Relaxed structures: Pm-3m TmTl(100) on Fm-3m HoTe(100)

5 cells of TmTl(100) on 4 of HoTe(100), with [02-1] along [011]; the film is strained by +3.9% and +3.9% in the plane and −6.5% along its normal. The learned potential PET-MAD placed the film on the substrate, for up to three pairs of terminations. DFT then relaxed up to 6 Å on each side of the interface, with the rest of the substrate held and the rest of the film rigid, and the same atoms of each slab alone.

The interface (16 Ho, 16 Te, 20 Tl and 20 Tm atoms), relaxed in r2SCAN+rVV10:
72
Lattice="8.6106 0 0 0 8.6106 0 0 0 38.4" pbc="T T F"
Te 0.009 4.272 6.742
Te 4.314 4.272 6.742
Te 0.009 8.578 6.742
Te 4.314 8.578 6.742
Ho 2.161 2.12 7.432
Ho 6.466 2.12 7.432
Ho 2.161 6.425 7.432
Ho 6.466 6.425 7.432
Ho 0.009 4.268 9.848
Ho 4.314 4.268 9.848
Ho 0.009 8.573 9.848
Ho 4.314 8.573 9.848
Te 2.162 2.118 10.391
Te 6.467 2.118 10.391
Te 2.162 6.424 10.391
Te 6.467 6.424 10.391
Te 0.015 4.257 13.04
Te 0.015 8.591 13.039
Te 4.283 8.603 13.046
Te 4.279 4.248 13.051
Ho 6.442 6.425 13.451
Ho 6.46 2.121 13.649
Ho 2.151 6.427 13.653
Ho 2.143 2.119 13.881
Ho 0.004 0.052 16.063
Ho 4.29 4.219 16.08
Ho 0.059 4.252 16.065
Ho 4.221 8.575 16.076
Te 6.468 6.429 16.41
Te 6.437 2.122 16.707
Te 2.129 6.415 16.712
Te 2.145 2.12 17.078
Tm 4.623 1.593 19.172
Tm 8.22 2.568 19.17
Tm 2.586 4.616 19.182
Tm 1.633 8.202 19.172
Tm 6.052 6.586 19.28
Tl 0.139 5.612 20.712
Tl 5.563 3.94 20.843
Tl 7.252 0.284 20.866
Tl 2.108 2.133 21.045
Tl 3.757 7.3 21.06
Tm 8.062 3.006 22.638
Tm 2.861 4.745 22.648
Tm 4.707 1.299 22.654
Tm 1.138 8.134 22.678
Tm 6.356 6.417 22.766
Tl 7.204 0.411 24.431
Tl 2.038 2.134 24.431
Tl 5.482 3.856 24.431
Tl 0.316 5.578 24.431
Tl 3.76 7.3 24.431
Tm 4.621 1.272 26.164
Tm 8.065 2.995 26.164
Tm 2.899 4.717 26.164
Tm 6.343 6.439 26.164
Tm 1.177 8.161 26.164
Tl 7.207 0.412 28.018
Tl 2.041 2.135 28.018
Tl 5.485 3.857 28.018
Tl 0.319 5.579 28.018
Tl 3.763 7.301 28.018
Tm 4.62 1.268 29.812
Tm 8.065 2.99 29.812
Tm 2.898 4.713 29.812
Tm 6.342 6.435 29.812
Tm 1.176 8.157 29.812
Tl 7.205 0.404 31.451
Tl 2.039 2.126 31.451
Tl 5.483 3.848 31.451
Tl 0.317 5.57 31.451
Tl 3.761 7.292 31.451

The strained slab of Pm-3m TmTl(100) alone (20 Tl and 20 Tm atoms), relaxed in r2SCAN+rVV10:
40
Lattice="8.6106 0 0 0 8.6106 0 0 0 25.6" pbc="T T F"
Tm 4.619 1.272 6.794
Tm 8.063 2.994 6.794
Tm 2.896 4.716 6.794
Tm 6.341 6.438 6.794
Tm 1.174 8.16 6.794
Tl 7.202 0.411 8.318
Tl 2.035 2.133 8.318
Tl 5.48 3.855 8.318
Tl 0.313 5.577 8.318
Tl 3.758 7.3 8.318
Tm 4.619 1.272 10.211
Tm 8.063 2.994 10.211
Tm 2.897 4.716 10.211
Tm 6.341 6.439 10.211
Tm 1.175 8.161 10.211
Tl 7.202 0.412 11.939
Tl 2.035 2.134 11.939
Tl 5.479 3.856 11.939
Tl 0.313 5.579 11.939
Tl 3.757 7.301 11.939
Tm 4.618 1.273 13.672
Tm 8.063 2.995 13.672
Tm 2.896 4.718 13.672
Tm 6.34 6.44 13.672
Tm 1.174 8.162 13.672
Tl 7.204 0.413 15.526
Tl 2.038 2.135 15.526
Tl 5.482 3.857 15.526
Tl 0.316 5.58 15.526
Tl 3.76 7.302 15.526
Tm 4.618 1.269 17.321
Tm 8.062 2.991 17.321
Tm 2.896 4.713 17.321
Tm 6.34 6.436 17.321
Tm 1.174 8.158 17.321
Tl 7.202 0.404 18.959
Tl 2.036 2.127 18.959
Tl 5.48 3.849 18.959
Tl 0.314 5.571 18.959
Tl 3.758 7.293 18.959

The interface (16 Ho, 16 Te, 20 Tl and 20 Tm atoms), relaxed in r2SCAN+rVV10:
72
Lattice="8.6106 0 0 0 8.6106 0 0 0 38.4" pbc="T T F"
Te 0.009 4.272 6.578
Te 4.314 4.272 6.578
Te 0.009 8.578 6.578
Te 4.314 8.578 6.578
Ho 2.161 2.12 7.268
Ho 6.466 2.12 7.268
Ho 2.161 6.425 7.268
Ho 6.466 6.425 7.268
Ho 0.009 4.268 9.685
Ho 4.314 4.268 9.685
Ho 0.009 8.573 9.685
Ho 4.314 8.573 9.685
Te 2.162 2.118 10.227
Te 6.467 2.118 10.227
Te 2.162 6.424 10.227
Te 6.467 6.424 10.227
Te 0.009 8.568 13.032
Te 4.305 8.585 13.023
Ho 2.149 2.102 13.164
Ho 6.469 2.082 13.209
Ho 2.17 6.44 13.158
Ho 6.45 6.459 13.205
Te 4.318 4.26 13.335
Te 8.605 4.282 13.296
Te 2.154 2.033 16.168
Te 2.142 6.532 16.152
Te 6.364 6.518 16.242
Te 6.532 2.021 16.254
Ho 0.001 4.273 16.554
Ho 4.285 4.285 16.667
Ho 8.585 8.404 17.446
Ho 4.3 0.139 17.5
Tl 4.586 3.055 19.431
Tl 8.316 5.28 19.399
Tl 2.911 6.635 19.446
Tl 1.445 1.678 19.488
Tl 6.471 8.449 19.667
Tm 7.407 2.571 20.868
Tm 5.523 5.741 20.895
Tm 0.462 7.689 21.14
Tm 3.881 0.614 21.155
Tm 2.143 4.178 21.178
Tl 1.264 1.605 22.896
Tl 4.779 3.236 22.859
Tl 8.136 5.076 22.863
Tl 3.067 6.71 22.903
Tl 6.479 8.469 22.861
Tm 3.884 0.713 24.648
Tm 7.328 2.435 24.648
Tm 2.162 4.157 24.648
Tm 5.606 5.879 24.648
Tm 0.44 7.601 24.648
Tl 1.301 1.574 26.381
Tl 4.745 3.296 26.381
Tl 8.189 5.018 26.381
Tl 3.023 6.74 26.381
Tl 6.467 8.462 26.381
Tm 3.885 0.71 28.18
Tm 7.329 2.432 28.18
Tm 2.162 4.154 28.18
Tm 5.607 5.877 28.18
Tm 0.44 7.599 28.18
Tl 1.299 1.57 30.084
Tl 4.743 3.292 30.084
Tl 8.188 5.014 30.084
Tl 3.021 6.736 30.084
Tl 6.465 8.458 30.084
Tm 3.878 0.703 31.668
Tm 7.322 2.425 31.668
Tm 2.156 4.147 31.668
Tm 5.6 5.869 31.668
Tm 0.434 7.591 31.668

The strained slab of Pm-3m TmTl(100) alone (20 Tl and 20 Tm atoms), relaxed in r2SCAN+rVV10:
40
Lattice="8.6106 0 0 0 8.6106 0 0 0 25.6" pbc="T T F"
Tl 1.289 1.585 6.7
Tl 4.733 3.307 6.7
Tl 8.177 5.029 6.7
Tl 3.011 6.751 6.7
Tl 6.455 8.473 6.7
Tm 3.872 0.724 8.278
Tm 7.316 2.447 8.278
Tm 2.15 4.169 8.278
Tm 5.594 5.891 8.278
Tm 0.428 7.613 8.278
Tl 1.29 1.587 10.095
Tl 4.734 3.309 10.095
Tl 8.178 5.032 10.095
Tl 3.012 6.754 10.095
Tl 6.456 8.476 10.095
Tm 3.873 0.727 11.936
Tm 7.317 2.449 11.936
Tm 2.151 4.171 11.936
Tm 5.595 5.894 11.936
Tm 0.428 7.616 11.936
Tl 1.289 1.588 13.669
Tl 4.734 3.31 13.669
Tl 8.178 5.033 13.669
Tl 3.011 6.755 13.669
Tl 6.456 8.477 13.669
Tm 3.873 0.724 15.467
Tm 7.318 2.447 15.467
Tm 2.151 4.169 15.467
Tm 5.596 5.891 15.467
Tm 0.429 7.613 15.467
Tl 1.288 1.584 17.371
Tl 4.732 3.306 17.371
Tl 8.176 5.028 17.371
Tl 3.01 6.751 17.371
Tl 6.454 8.473 17.371
Tm 3.867 0.717 18.956
Tm 7.311 2.439 18.956
Tm 2.145 4.162 18.956
Tm 5.589 5.884 18.956
Tm 0.423 7.606 18.956
